Relaxed structures: GaAs/Al0.5625Ga0.4375As0.875P0.125 on GaAs(001)

Each layer is strained to the substrate's lattice, and an alloy is one quasirandom cell.

A superlattice of the two layers (Al15As45Ga33P3), relaxed in r2SCAN:
96
Lattice="7.9917 0 0 0 7.9917 0 0 0 33.7999" pbc="T T T"
Ga 4.008 0.005 0.692
Ga 7.981 0.001 0.699
Ga 3.998 3.991 0.706
Ga 7.99 3.995 0.711
As 2 0.001 2.1
As 5.993 0.002 2.119
As 2 3.995 2.117
As 5.993 3.994 2.121
Ga 1.999 1.995 3.524
Ga 5.994 1.998 3.531
Ga 2 5.997 3.522
Ga 5.992 5.994 3.527
As 0.002 1.996 4.94
As 3.995 1.996 4.941
As 0.001 5.995 4.937
As 3.995 5.995 4.94
Ga 0 -0.001 6.353
Ga 3.996 0 6.354
Ga 0.001 3.996 6.351
Ga 3.995 3.996 6.352
As 1.998 -0.001 7.767
As 5.994 0 7.768
As 1.998 3.996 7.767
As 5.994 3.996 7.768
Ga 1.998 1.997 9.181
Ga 5.994 1.997 9.183
Ga 1.998 5.994 9.181
Ga 5.994 5.995 9.184
As 0.002 1.997 10.598
As 3.994 1.996 10.596
As 0.002 5.995 10.597
As 3.994 5.995 10.597
Ga 0.004 0 12.015
Ga 3.992 0 12.015
Ga 0 3.996 12.01
Ga 3.996 3.995 12.008
As 1.998 0 13.44
As 5.994 0 13.42
As 1.999 3.995 13.421
As 5.992 3.996 13.418
Ga 1.997 2.007 14.848
Ga 5.994 1.997 14.832
Ga 2 5.984 14.846
Ga 5.991 5.994 14.83
As 4.005 2.011 16.255
As 7.981 2.008 16.258
As 4.004 5.98 16.256
As 7.983 5.981 16.255
Ga 3.999 0 17.646
Al 7.989 7.988 17.643
Al 4.042 3.996 17.693
Al 7.946 3.996 17.689
As 1.996 0.003 19.057
As 5.995 0.004 19.059
As 1.999 3.993 19.057
P 5.993 3.992 19.064
Al 5.988 2.038 20.441
Ga 5.992 5.956 20.432
Al 2.003 1.998 20.473
Al 2.001 5.995 20.459
As 4.003 2.007 21.883
As 7.984 2.006 21.861
As 4.001 5.984 21.864
As 7.988 5.984 21.858
Al 3.997 4.006 23.299
Al 7.991 3.996 23.282
Ga 4.003 7.979 23.286
Ga 7.984 7.989 23.267
As 1.99 4.004 24.696
As 6.002 4.005 24.696
As 1.988 7.986 24.697
As 6.003 7.984 24.696
Al 1.992 2.006 26.1
Ga 5.996 1.997 26.092
Ga 1.954 5.99 26.131
Ga 6.038 5.995 26.123
As 4 2.01 27.504
As 7.986 2.004 27.51
As 4.003 5.985 27.501
P 7.984 5.985 27.501
Al 4.043 4 28.933
Al 7.948 4.042 28.889
Al 7.988 7.943 28.851
Ga 4 7.988 28.892
As 1.989 4.003 30.277
P 6.006 4.007 30.282
As 1.985 7.984 30.283
As 6.006 7.984 30.287
Al 6.004 2.044 31.648
Al 1.989 2.002 31.684
Al 2 5.99 31.694
Ga 5.993 5.952 31.669
As 4.006 2.006 33.068
As 7.983 2.005 33.087
As 4.002 5.986 33.092
As 7.987 5.987 33.093
